Relaxed point defects in Zn2SnO4 (P4122)

Each is one defect in a periodic cell, named by the atoms that it adds and removes. Nearby atoms may have rearranged, and its site needn't be the most stable one. Unless it was free, the lattice is the bulk crystal's, which may come from another functional.

One interstitial O atom (O65Sn16Zn32, charge -1, atomic moments summing to 0.9 μB), loosely relaxed in r2SCAN+rVV10:
113
Lattice="6.1153 6.1153 -8.5886 6.1153 -6.1153 -8.5886 -6.1153 6.1153 -8.5886" pbc="T T T"
O 6.052 4.597 -23.578
Zn 4.721 6.171 -23.571
O 4.555 3.212 -21.566
Sn 3.061 4.685 -21.466
Zn 6.119 4.753 -21.471
O 4.558 6.056 -21.503
O 7.679 3.184 -21.397
O 6.16 4.549 -19.389
O 2.943 4.567 -19.419
O 2.923 1.543 -19.258
Sn 7.527 3.046 -19.32
O 9.019 1.554 -19.219
O 2.936 7.699 -19.24
Zn 4.556 4.517 -18.237
O 7.446 2.831 -17.267
O 1.934 3.05 -17.296
O 1.574 0.075 -17.213
Zn 0.015 1.314 -17.153
Zn 6.083 1.319 -17.203
Sn 3.114 1.408 -17.19
O 1.561 6.174 -17.235
Zn 0.016 7.498 -17.165
Sn 3.07 7.518 -17.176
O 1.59 9.034 -17.244
O 4.563 -0.002 -17.113
O 10.641 0.126 -17.13
Sn 9.063 1.416 -17.132
O 4.625 2.869 -17.098
O 4.565 6.146 -17.12
Zn 1.485 4.552 -16.092
O 3.226 1.546 -15.11
O 9.337 1.567 -15.083
Sn -1.387 3.156 -15.141
O -0.045 7.714 -15.079
O 3.205 7.659 -15.108
O 9.31 -1.555 -14.95
Zn 4.751 -0.013 -15.003
O 6.072 1.522 -15.044
O -0.076 1.568 -15.027
Sn 4.722 3.045 -15.039
O 6.105 4.535 -14.982
Zn 4.771 6.08 -15.029
Zn -1.375 6.164 -14.974
Sn -1.422 9.206 -15.04
O 3.222 4.53 -14.945
O -0.021 4.658 -14.832
Zn 1.565 1.554 -13.967
Zn 7.698 1.572 -13.94
Zn 1.561 7.649 -13.948
O 4.538 -2.946 -12.957
O -1.563 3.197 -12.996
O 4.573 3.187 -12.962
Sn 3.06 -1.448 -12.878
Zn 6.135 -1.381 -12.896
O 4.555 -0.072 -12.929
Sn -3.032 4.676 -12.86
Sn 3.078 4.669 -12.888
Zn 6.138 4.731 -12.888
O -1.56 6.075 -12.887
O 4.574 6.05 -12.921
O 7.71 -2.934 -12.788
O 1.571 -0.061 -12.841
O 7.692 -0.049 -12.839
O 1.609 3.174 -12.791
O 7.693 3.2 -12.776
Zn -0.004 4.744 -12.833
O 1.598 6.054 -12.811
Zn 4.574 1.545 -11.813
Zn -1.533 1.582 -11.84
Zn -1.565 7.696 -11.817
Zn 4.559 7.66 -11.781
O 6.198 -1.525 -10.867
O 2.908 -1.579 -10.833
O -3.182 4.537 -10.791
O 0.07 4.525 -10.778
O 2.933 4.534 -10.812
O 6.184 4.573 -10.762
O 6.195 -4.548 -10.683
Sn 7.556 -3.032 -10.698
Zn 1.39 -0.027 -10.735
Zn 7.512 0.019 -10.748
O 0.072 1.544 -10.682
O 6.18 1.571 -10.675
Sn 1.453 3.035 -10.737
Sn 7.549 3.068 -10.718
Zn 1.39 6.1 -10.748
O 0.058 7.636 -10.735
O 2.938 1.554 -10.648
Zn 4.63 -1.545 -9.656
Zn -1.54 4.508 -9.656
Zn 4.56 4.592 -9.652
O 1.576 2.888 -8.669
O 1.584 0.029 -8.641
Zn 0.016 1.331 -8.585
Sn 3.071 1.413 -8.579
O 1.53 6.103 -8.639
O 5.808 -2.839 -8.459
O 4.588 0.088 -8.513
O -1.554 2.885 -8.493
O 4.538 2.945 -8.509
O 3.706 -2.821 -8.423
Zn 1.644 -1.632 -7.551
Zn 1.555 4.508 -7.499
Zn -4.554 4.561 -7.502
O -0.04 1.54 -6.485
O 3.205 1.6 -6.515
Sn -1.427 3.028 -6.424
O -2.912 4.523 -6.358
O -0.054 4.524 -6.375
O 3.204 -1.48 -6.297
Zn 1.572 1.536 -5.343
O 1.571 -0.07 -4.22
Zn 1.392 0.02 -2.16

One interstitial Zn atom (O64Sn16Zn33, charge +2), loosely relaxed in r2SCAN+rVV10:
113
Lattice="6.1153 6.1153 -8.5886 6.1153 -6.1153 -8.5886 -6.1153 6.1153 -8.5886" pbc="T T T"
Zn 4.721 6.113 -23.633
O 4.497 3.177 -21.562
Zn 6.077 4.747 -21.499
O 4.512 6.063 -21.55
O 7.635 3.178 -21.444
Sn 7.45 3.023 -19.38
O 6.096 4.533 -19.421
O 2.878 4.558 -19.405
O 6.133 1.508 -19.275
O 9.017 1.602 -19.263
O 2.929 1.578 -19.227
O 2.934 7.667 -19.228
Zn 4.54 4.544 -18.24
O 7.683 2.926 -17.302
O 1.598 9.028 -17.251
O 1.577 0.067 -17.225
Sn 3.086 1.424 -17.157
Zn 6.116 1.356 -17.177
Sn 9.148 1.424 -17.197
O 1.593 2.946 -17.237
O 1.592 6.12 -17.163
Sn 3.085 7.538 -17.161
O 4.564 0.045 -17.109
O 10.656 0.066 -17.13
O 4.553 2.926 -17.054
O 4.555 6.147 -17.103
Zn 1.919 4.405 -15.952
O -0.016 4.55 -15.211
O 6.102 1.508 -15.079
O -0.057 1.565 -15.11
O 3.217 1.601 -15.091
O 9.307 1.58 -15.128
O -0.083 7.661 -15.123
O 3.209 7.674 -15.102
Zn 4.75 -0.018 -15.028
Sn -1.435 3.041 -15.029
Sn 4.784 3.023 -14.975
Zn 4.825 6.107 -14.998
Zn -1.439 6.16 -14.969
Sn -1.461 9.176 -15.03
O -0.083 10.665 -15.002
O 6.14 4.533 -14.936
O 3.38 4.569 -14.853
Zn 1.557 1.567 -13.967
Zn 1.549 7.641 -13.982
Zn 7.697 1.541 -13.945
Sn 2.994 -1.429 -12.958
O -1.503 3.213 -12.981
O 4.531 -2.891 -12.941
Zn 6.087 -1.383 -12.916
Sn 9.148 -1.44 -12.894
O 1.514 -0.05 -12.877
O 4.535 -0.088 -12.913
O 4.599 3.177 -12.911
Sn -3.028 4.674 -12.874
Zn 0.033 4.731 -12.853
Zn 6.157 4.748 -12.856
O -1.516 6.035 -12.942
O 1.584 6.028 -12.853
O 4.606 6.065 -12.89
O 7.621 -2.902 -12.786
O 7.636 -0.08 -12.825
O 1.588 3.225 -12.826
O 7.737 3.178 -12.793
Sn 3.125 4.686 -12.811
Zn -1.546 1.546 -11.822
Zn 4.57 1.526 -11.784
Zn -1.577 7.654 -11.821
O 2.74 -1.547 -10.915
Zn 1.294 -0.009 -10.769
Zn 7.559 0.045 -10.798
O -3.161 4.535 -10.81
O 0.064 4.541 -10.784
O 2.921 4.539 -10.778
O 6.202 4.549 -10.764
O 6.176 -4.551 -10.657
Sn 7.556 -3.077 -10.737
O 0.045 1.557 -10.689
O 2.91 1.559 -10.664
Sn 1.426 3.045 -10.748
Sn 7.58 3.061 -10.737
Zn 1.369 6.096 -10.738
O 6.141 -1.565 -10.555
O 6.203 1.545 -10.644
Zn 4.213 -1.721 -9.833
Zn 4.574 4.57 -9.66
Zn -1.528 4.545 -9.639
O 1.563 0.033 -8.664
O 1.558 2.899 -8.68
O 1.553 6.162 -8.657
Zn 6.117 -4.782 -8.59
Zn 6.116 -1.148 -8.588
O 4.527 0.004 -8.608
Zn 0.001 1.358 -8.589
Sn 3.034 1.421 -8.605
Zn 6.115 1.582 -8.59
O 4.529 -3.17 -8.53
O -1.554 2.899 -8.498
O 4.52 2.913 -8.515
Zn 1.581 -1.57 -7.529
Zn 1.531 4.546 -7.539
Zn -4.571 4.572 -7.518
O -0.04 1.557 -6.488
O 3.187 1.551 -6.538
O 3.242 -1.556 -6.363
Sn -1.423 3.044 -6.43
O -2.917 4.539 -6.401
O -0.061 4.542 -6.394
O 3.164 4.534 -6.369
Zn 1.551 1.546 -5.357
O 1.607 -0.052 -4.217
Zn -1.554 1.566 -3.211
Zn 1.399 -0.003 -2.134

One interstitial Sn atom (O64Sn17Zn32, charge +4), loosely relaxed in r2SCAN+rVV10:
113
Lattice="6.1153 6.1153 -8.5886 6.1153 -6.1153 -8.5886 -6.1153 6.1153 -8.5886" pbc="T T T"
Zn 4.754 6.086 -23.648
O 4.502 3.172 -21.558
O 4.522 6.072 -21.566
Zn 6.088 4.788 -21.481
O 7.615 3.272 -21.381
Zn 4.57 7.622 -20.371
O 2.822 4.543 -19.445
O 6.08 4.541 -19.389
O 2.936 1.532 -19.251
O 9.016 1.599 -19.263
Sn 7.451 3.052 -19.325
O 2.888 7.589 -19.245
Zn 4.487 4.526 -18.245
O 1.516 2.902 -17.347
O 7.743 2.936 -17.276
O 1.584 8.97 -17.265
O 7.685 0.051 -17.216
Zn 0.018 1.259 -17.195
Zn 6.111 1.331 -17.175
Sn 3.077 1.405 -17.18
Sn 9.161 1.425 -17.207
Sn 3.097 7.529 -17.207
O 4.555 0.032 -17.139
O 10.662 0.077 -17.145
O 4.529 2.894 -17.102
O 4.531 6.127 -17.105
Sn 0.3 4.47 -17.049
O 1.508 6.095 -16.98
Zn 7.686 4.528 -16.069
Zn 1.55 10.647 -16.128
O 9.296 1.566 -15.154
Zn 4.728 -0.033 -15.074
O 6.052 1.515 -15.113
O -0.065 1.576 -15.118
O 3.188 1.555 -15.121
O -0.019 4.548 -15.076
O -0.073 7.628 -15.072
O 3.109 7.619 -15.118
Sn 4.698 3.017 -15.027
O 6.101 4.492 -14.952
Zn 1.783 5.695 -15.042
Zn 4.815 6.048 -15
Sn -1.446 9.161 -15.023
O -0.062 10.64 -15.002
Sn -1.487 2.984 -14.915
Zn -1.479 6.147 -14.913
O 3.299 4.536 -14.845
Zn 1.559 1.604 -13.969
Zn 7.64 1.561 -14
Zn 1.488 7.875 -13.891
Zn 6.116 -1.404 -13.067
O 4.517 -2.906 -12.966
Sn 3.012 -1.393 -12.955
O 1.6 5.999 -13.047
O 7.616 -2.908 -12.886
Sn 9.169 -1.436 -12.931
O 4.583 -0.113 -12.925
O 7.636 -0.098 -12.92
O 1.53 -0.015 -12.869
O 4.606 3.124 -12.937
O -1.518 3.193 -12.9
Zn 6.16 4.708 -12.887
O -1.513 6.008 -12.897
O 4.599 6.028 -12.89
O 1.579 3.217 -12.762
O 7.729 3.157 -12.797
Sn 3.17 4.605 -12.772
Sn -3.045 4.67 -12.825
Zn 0.006 4.705 -12.729
Zn 4.578 1.499 -11.809
Zn -1.549 7.653 -11.811
Zn 4.537 7.662 -11.834
Sn 7.58 -3.178 -10.884
O 2.744 -1.534 -10.915
Zn 7.507 0.029 -10.939
Zn 1.29 -0.012 -10.764
O -3.19 4.491 -10.781
O 6.169 4.505 -10.776
O 2.906 4.557 -10.753
O 6.153 -4.581 -10.699
O 6.195 1.489 -10.653
Sn 1.437 3.012 -10.7
Sn 7.546 3.024 -10.747
O 0.093 4.539 -10.726
Zn 1.395 6.083 -10.675
O 0.064 7.606 -10.702
O 0.04 1.539 -10.646
O 2.949 1.531 -10.642
O 6.183 -1.583 -10.484
Zn 4.172 -1.495 -9.801
Zn -1.544 4.527 -9.629
Zn 4.575 4.541 -9.64
O 1.59 2.857 -8.651
O -4.535 6.15 -8.655
O 1.624 -0.007 -8.646
Zn 0.025 1.309 -8.566
Sn 3.076 1.388 -8.593
Zn 6.116 1.513 -8.591
O 4.682 -3.006 -8.469
O 4.694 -0.072 -8.529
O -1.571 2.871 -8.506
O 4.553 2.87 -8.507
Zn 1.549 4.525 -7.55
O -0.083 1.513 -6.499
O 3.205 1.519 -6.533
O -0.091 4.507 -6.477
Sn -1.458 3.007 -6.446
O -2.936 4.503 -6.4
O 3.197 4.525 -6.396
O 3.24 -1.584 -6.314
Zn 1.534 1.493 -5.406
O 1.59 -0.066 -4.216
Zn 1.353 -0.056 -2.135

One interstitial Sn atom (O64Sn17Zn32, charge +2), loosely relaxed in r2SCAN+rVV10:
113
Lattice="6.1153 6.1153 -8.5886 6.1153 -6.1153 -8.5886 -6.1153 6.1153 -8.5886" pbc="T T T"
Zn 4.76 6.1 -23.659
O 4.544 3.192 -21.566
O 4.548 6.071 -21.569
Zn 6.105 4.792 -21.477
O 7.646 3.293 -21.363
Zn 4.558 7.638 -20.4
O 2.873 4.521 -19.457
O 6.121 4.562 -19.384
O 6.185 1.519 -19.307
O 8.995 1.578 -19.273
Sn 7.484 3.066 -19.309
O 2.891 7.614 -19.256
Zn 4.51 4.545 -18.251
O 1.618 2.767 -17.425
O 7.675 2.91 -17.265
O 1.576 9.016 -17.282
O 7.67 0.043 -17.223
Sn 3.104 1.354 -17.221
Zn 6.119 1.361 -17.176
Sn 9.157 1.408 -17.193
Sn 3.117 7.589 -17.204
O 4.594 0.017 -17.13
O 10.665 0.046 -17.145
O 4.54 2.893 -17.123
Sn 0.459 4.443 -17.064
O 4.546 6.162 -17.122
O 1.604 6.24 -16.984
Zn 7.663 4.537 -16.106
Zn 1.563 10.651 -16.118
O 6.049 1.544 -15.105
O 9.294 1.531 -15.117
O -0.05 1.584 -15.136
O 3.191 1.559 -15.144
Sn 4.678 3.033 -15.052
O -0.051 7.646 -15.059
O 3.153 7.677 -15.1
Zn 4.75 -0.011 -15.045
Sn -1.488 2.998 -14.979
O 6.069 4.515 -14.978
Zn 1.69 5.682 -15.05
Zn -1.496 6.137 -14.97
Zn 4.791 6.083 -15.026
Sn -1.424 9.171 -15.03
O -0.043 10.655 -14.99
O -0.081 4.568 -14.879
O 3.261 4.562 -14.872
Zn 1.561 1.604 -13.983
Zn 7.648 1.56 -13.995
Zn 1.531 7.898 -13.889
O 4.507 -2.905 -12.957
O 4.581 3.149 -12.962
O 1.612 6.035 -13.041
O 7.693 -2.932 -12.933
Sn 3.039 -1.371 -12.917
Zn 6.108 -1.404 -12.948
Sn 9.188 -1.427 -12.943
O 4.573 -0.065 -12.94
O 7.667 -0.086 -12.918
O -1.574 3.171 -12.933
Sn -3.06 4.668 -12.859
Zn 6.144 4.713 -12.912
O -1.552 6.023 -12.924
O 4.594 6.046 -12.913
O 1.547 -0.004 -12.847
O 1.597 3.219 -12.778
O 7.696 3.167 -12.81
Sn 3.155 4.642 -12.785
Zn -0.018 4.702 -12.782
Zn 4.561 1.531 -11.811
Zn -1.524 7.656 -11.848
Zn 4.527 7.67 -11.827
Sn 7.598 -3.207 -10.936
O 2.826 -1.533 -10.856
Zn 7.525 0.015 -10.926
O 6.213 -1.628 -10.81
Sn 7.535 3.029 -10.76
O -3.193 4.491 -10.808
O 6.155 4.503 -10.806
O 0.082 4.562 -10.774
O 2.899 4.572 -10.767
Zn 1.323 0.009 -10.746
O 6.194 1.495 -10.669
O 0.034 1.564 -10.669
O 2.925 1.58 -10.659
Sn 1.425 3.037 -10.72
Zn 1.39 6.106 -10.695
O -3.153 7.597 -10.721
Zn 4.326 -1.526 -9.733
Zn -1.549 4.549 -9.67
Zn 4.575 4.545 -9.651
O 1.565 2.905 -8.662
O -4.532 6.117 -8.678
Zn 6.128 -4.856 -8.636
O 1.566 0.037 -8.643
Zn 0.007 1.347 -8.58
Sn 3.041 1.431 -8.596
Zn 6.101 1.498 -8.597
O 4.473 -3.201 -8.502
O 4.543 0.076 -8.545
O -1.554 2.928 -8.5
O 4.555 2.909 -8.505
Zn 1.544 4.546 -7.517
O -0.078 1.542 -6.503
O 3.202 1.559 -6.524
Sn -1.439 3.044 -6.427
O -2.927 4.53 -6.375
O -0.071 4.535 -6.409
O 3.214 4.537 -6.406
O 3.192 -1.595 -6.344
Zn 1.541 1.492 -5.411
O 1.569 -0.078 -4.242
Zn 1.356 -0.071 -2.153
O 0.047 1.505 -2.145

One interstitial Sn atom (O64Sn17Zn32, charge +3, atomic moments summing to 0.8 μB), loosely relaxed in r2SCAN+rVV10:
113
Lattice="6.1153 6.1153 -8.5886 6.1153 -6.1153 -8.5886 -6.1153 6.1153 -8.5886" pbc="T T T"
Zn 4.75 6.093 -23.663
O 4.513 3.18 -21.566
O 4.525 6.08 -21.577
Zn 6.089 4.795 -21.495
O 7.618 3.28 -21.394
Zn 4.566 7.633 -20.386
O 2.832 4.547 -19.454
O 6.082 4.55 -19.405
O 2.951 1.526 -19.265
O 9.01 1.602 -19.277
Sn 7.455 3.059 -19.34
O 2.891 7.604 -19.256
Zn 4.49 4.539 -18.257
O 1.531 2.888 -17.368
O 7.723 2.94 -17.285
O 1.588 8.989 -17.273
O 7.686 0.059 -17.219
O 10.665 0.077 -17.153
Sn 3.086 1.406 -17.188
Zn 6.118 1.353 -17.177
Sn 9.166 1.437 -17.218
Sn 3.106 7.546 -17.214
O 4.569 0.037 -17.14
O 4.536 2.905 -17.112
Sn 0.313 4.474 -17.073
O 4.54 6.14 -17.117
O 1.526 6.125 -16.992
Zn 7.68 4.541 -16.086
Zn 1.554 10.656 -16.132
O 9.294 1.563 -15.154
Zn 4.746 -0.018 -15.072
O 6.056 1.533 -15.114
O -0.06 1.579 -15.132
O 3.193 1.567 -15.128
O -0.031 4.553 -15.068
O -0.061 7.637 -15.079
O 3.131 7.639 -15.122
Sn 4.698 3.033 -15.036
O 6.097 4.511 -14.96
Zn 1.754 5.681 -15.049
Zn 4.807 6.068 -15.012
Sn -1.436 9.167 -15.032
O -0.058 10.652 -15.01
Sn -1.486 2.989 -14.935
O 3.296 4.552 -14.855
Zn -1.476 6.151 -14.929
Zn 1.558 1.615 -13.984
Zn 7.644 1.563 -13.999
Zn 1.515 7.879 -13.906
O 1.603 6.011 -13.052
O 4.521 -2.888 -12.969
Sn 3.01 -1.379 -12.959
Zn 6.107 -1.404 -13.028
O 7.633 -2.907 -12.901
Sn 9.173 -1.429 -12.942
O 4.577 -0.095 -12.94
O 7.637 -0.093 -12.922
O 1.528 -0.003 -12.878
O 4.607 3.14 -12.944
O -1.523 3.199 -12.912
Zn 6.158 4.724 -12.896
O -1.512 6.014 -12.91
O 4.6 6.048 -12.899
O 1.583 3.228 -12.775
O 7.725 3.168 -12.805
Sn 3.171 4.625 -12.779
Sn -3.048 4.68 -12.842
Zn 0.007 4.709 -12.744
Zn 4.578 1.511 -11.817
Zn -1.536 7.656 -11.826
Zn 4.539 7.681 -11.837
Sn 7.589 -3.183 -10.901
O 2.747 -1.522 -10.918
Zn 7.518 0.036 -10.938
Zn 1.288 -0.003 -10.775
Sn 7.545 3.034 -10.754
O -3.187 4.501 -10.794
O 6.17 4.515 -10.789
O 2.906 4.567 -10.76
O 6.157 -4.585 -10.711
O 2.945 1.546 -10.658
O 6.196 1.497 -10.661
O 0.038 1.551 -10.66
Sn 1.437 3.022 -10.713
O 0.094 4.549 -10.739
Zn 1.396 6.091 -10.677
O 0.067 7.613 -10.708
O 6.184 -1.591 -10.548
Zn 4.177 -1.505 -9.795
Zn 4.578 4.55 -9.651
Zn -1.542 4.539 -9.642
O 1.613 0.008 -8.661
O 1.588 2.869 -8.662
O -4.529 6.15 -8.665
Zn 6.136 -4.85 -8.619
Zn 0.024 1.321 -8.576
Sn 3.076 1.397 -8.605
Zn 6.118 1.523 -8.597
O 4.645 -3.037 -8.49
O 4.677 -0.047 -8.541
O -1.561 2.89 -8.513
O 4.556 2.886 -8.517
Zn 1.549 4.534 -7.551
O -0.075 1.527 -6.509
O 3.209 1.53 -6.539
O -0.08 4.523 -6.462
Sn -1.446 3.024 -6.449
O -2.93 4.517 -6.405
O 3.203 4.533 -6.408
O 3.231 -1.58 -6.33
Zn 1.539 1.504 -5.415
O 1.589 -0.056 -4.226
Zn 1.362 -0.051 -2.142

O in place of one Zn atom (O65Sn16Zn31, charge +2), loosely relaxed in r2SCAN+rVV10:
112
Lattice="6.1153 6.1153 -8.5886 6.1153 -6.1153 -8.5886 -6.1153 6.1153 -8.5886" pbc="T T T"
O 6.028 4.571 -23.483
Zn 4.727 6.157 -23.431
O 4.519 3.186 -21.518
O 7.678 3.183 -21.377
Sn 3.027 4.666 -21.425
Zn 6.109 4.707 -21.402
O 4.546 6.03 -21.436
O 2.877 4.528 -19.374
O 6.156 4.562 -19.362
Sn 7.524 3.061 -19.314
O 2.935 7.707 -19.254
O 2.85 1.52 -19.227
O 6.172 1.542 -19.236
O 9.06 1.568 -19.229
Zn 4.534 4.583 -18.242
O 7.669 2.933 -17.254
O 1.599 2.97 -17.254
O 1.569 9.062 -17.284
O 7.814 0.071 -17.221
Zn 6.115 1.34 -17.179
Sn 3.027 1.544 -17.184
Sn 9.202 1.545 -17.173
O 1.556 6.206 -17.245
Sn 3.062 7.558 -17.19
O 11.079 -0.019 -17.096
O 4.418 0.071 -17.135
O 4.564 2.931 -17.105
O 4.558 6.192 -17.124
Zn 1.588 4.595 -16.125
Zn 1.497 10.484 -15.958
O 6.062 1.541 -15.121
O 9.384 1.522 -15.131
O 3.173 1.568 -15.127
Sn -1.329 3.061 -15.079
O -0.051 7.712 -15.087
O 3.183 7.713 -15.125
O 3.157 -1.559 -14.953
O 6.039 -1.53 -15
Zn 4.694 0.011 -15.042
Sn 4.71 3.061 -15.045
O 3.22 4.54 -14.965
O -0.005 4.583 -14.97
O 6.078 4.561 -14.996
Zn -1.35 6.124 -15.035
Zn 4.739 6.129 -15.048
Sn -1.453 9.173 -14.993
O 9.338 -1.52 -14.931
O -0.06 1.505 -14.869
Zn 7.681 1.535 -13.984
Zn 1.556 7.65 -13.953
Zn 1.599 1.558 -13.889
O 4.527 -2.9 -12.989
O 4.538 -0.052 -12.96
O -1.54 3.204 -12.984
O 4.557 3.185 -12.981
Zn 6.125 4.708 -12.955
O 4.565 6.045 -12.971
Sn 3.051 -1.43 -12.863
Zn 6.106 -1.36 -12.894
Sn 3.068 4.687 -12.904
Zn 0.011 4.754 -12.873
O -1.553 6.065 -12.944
O 7.658 -2.912 -12.786
O 1.553 -0.071 -12.799
O 7.671 -0.05 -12.826
O 1.592 3.215 -12.778
O 7.715 3.185 -12.839
O 1.58 6.063 -12.809
Zn 4.518 7.673 -11.881
Zn 4.564 1.536 -11.817
Zn -1.531 1.586 -11.811
Zn -1.562 7.65 -11.786
O 6.207 4.571 -10.872
O 2.9 -1.574 -10.802
O 6.124 -1.531 -10.797
Sn 7.574 3.057 -10.774
O -3.219 4.594 -10.841
O 0.079 4.585 -10.766
O 2.961 4.557 -10.814
Sn 7.45 -3.053 -10.688
Zn 1.38 0.015 -10.722
Zn 7.47 0.01 -10.734
O 0.069 1.581 -10.672
O 6.17 1.597 -10.683
Sn 1.44 3.075 -10.718
Zn 1.424 6.126 -10.727
O 2.937 1.597 -10.646
Zn 4.621 4.36 -9.813
Zn -1.563 4.57 -9.684
Zn 4.532 -1.522 -9.642
O 1.586 2.942 -8.656
O -4.947 6.1 -8.664
O 6.117 -5.334 -8.591
O 1.561 0.076 -8.646
Zn 0.002 1.397 -8.59
Sn 3.055 1.441 -8.583
Zn 6.116 1.398 -8.59
O 4.519 -3.149 -8.514
O 4.561 0.089 -8.523
O -1.582 2.943 -8.523
O 4.552 2.944 -8.484
Zn 1.585 -1.531 -7.528
Zn 1.563 4.57 -7.496
O -0.064 1.582 -6.508
O 3.187 1.591 -6.518
Sn -1.435 3.076 -6.46
O 3.242 -1.59 -6.397
Zn 1.539 1.585 -5.374
Sn 3.091 -1.45 -4.346
O 1.573 -0.086 -4.337
Zn 1.39 0.043 -2.34
O 0.063 1.508 -2.313

O in place of one Zn atom (O65Sn16Zn31, charge -2), loosely relaxed in r2SCAN+rVV10:
112
Lattice="6.1153 6.1153 -8.5886 6.1153 -6.1153 -8.5886 -6.1153 6.1153 -8.5886" pbc="T T T"
Zn 4.93 6.134 -23.748
O 4.551 3.182 -21.531
Sn 3.071 4.69 -21.456
Zn 6.11 4.736 -21.453
O 4.576 6.039 -21.527
O 7.687 3.186 -21.366
O 2.918 4.551 -19.394
O 8.955 1.537 -19.253
O 6.133 1.56 -19.264
Sn 7.513 3.047 -19.289
O 6.155 4.556 -19.349
O 2.895 1.581 -19.193
O 2.954 7.675 -19.236
Zn 4.523 4.526 -18.221
O 1.692 3.04 -17.253
O 1.577 9.018 -17.263
O 7.67 0.087 -17.213
Sn 9.267 1.417 -17.192
O 7.662 2.894 -17.242
O 1.574 6.19 -17.208
Zn 0.001 7.479 -17.171
Sn 3.071 7.552 -17.164
O 4.543 0.091 -17.091
Zn 6.117 1.386 -17.149
Sn 2.978 1.452 -17.109
O 4.561 2.908 -17.055
O 4.557 6.168 -17.102
Zn 1.56 4.575 -16.078
Zn 1.564 10.664 -16.095
O 9.344 1.563 -15.109
Sn -1.368 3.026 -15.057
O -0.064 7.658 -15.071
O 3.194 7.698 -15.092
O 6.073 -1.553 -14.972
Zn 4.745 0.008 -15.023
O 3.215 1.576 -15.049
O 6.071 1.557 -15.038
Sn 4.707 3.057 -15.004
O 6.077 4.556 -14.96
Zn -1.387 6.091 -15.02
Zn 4.748 6.106 -15.014
Sn -1.438 9.158 -15.008
O 3.204 -1.576 -14.93
O -0.029 1.566 -14.906
O 3.206 4.544 -14.924
O -0.038 4.572 -14.948
O -0.024 10.613 -14.942
Zn 7.731 1.553 -13.981
Zn 1.579 1.554 -13.902
Zn 1.536 7.66 -13.937
O 4.54 -2.904 -12.964
O -1.55 3.202 -12.952
Sn 3.059 -1.435 -12.866
Zn 6.144 -1.35 -12.879
O 4.553 -0.057 -12.921
O 4.55 3.199 -12.938
Sn -3.037 4.66 -12.882
Zn -0.011 4.736 -12.86
Sn 3.045 4.669 -12.863
Zn 6.129 4.794 -12.851
O 4.517 6.046 -12.944
O -1.556 6.059 -12.905
O 7.693 -2.879 -12.774
O 1.569 -0.071 -12.786
O 7.702 -0.035 -12.83
O 1.571 3.197 -12.758
O 7.705 3.172 -12.798
O 1.553 6.049 -12.81
Zn 4.412 7.689 -11.864
Zn -1.525 1.542 -11.846
Zn 4.566 1.555 -11.795
Zn -1.608 7.669 -11.772
O 2.906 -1.583 -10.806
O 6.19 -1.492 -10.807
Sn 7.56 3.023 -10.751
O -3.191 4.523 -10.808
O 2.915 4.531 -10.797
O 6.173 4.501 -10.791
O 0.045 4.553 -10.75
Sn 7.473 -3.08 -10.673
Zn 1.375 -0.013 -10.706
Zn 7.542 -0.011 -10.724
O 6.183 1.537 -10.678
O 0.06 1.554 -10.655
Sn 1.423 3.06 -10.7
Zn 1.349 6.12 -10.696
O 2.92 1.569 -10.633
Zn -4.715 6.021 -10.545
O 5.622 -4.098 -10.206
Zn 4.582 -1.567 -9.679
Zn 4.576 4.543 -9.647
Zn -1.577 4.601 -9.621
O 1.567 0.04 -8.616
Zn 0.011 1.356 -8.561
Sn 3.062 1.413 -8.563
O 1.576 2.911 -8.64
O -4.481 6.097 -8.611
O 4.377 -3.056 -8.457
O 4.561 0.056 -8.535
O -1.564 2.927 -8.491
O 4.556 2.886 -8.49
O 4.446 6.029 -8.48
Zn 1.603 -1.6 -7.492
Zn 1.596 4.602 -7.511
O -0.052 1.562 -6.47
O 3.19 1.552 -6.499
Sn -1.415 3.066 -6.431
O 3.23 -1.576 -6.342
O 3.187 4.492 -6.332
Zn 1.553 1.57 -5.293
O 1.601 -0.11 -4.311
O 0.296 1.299 -2.795
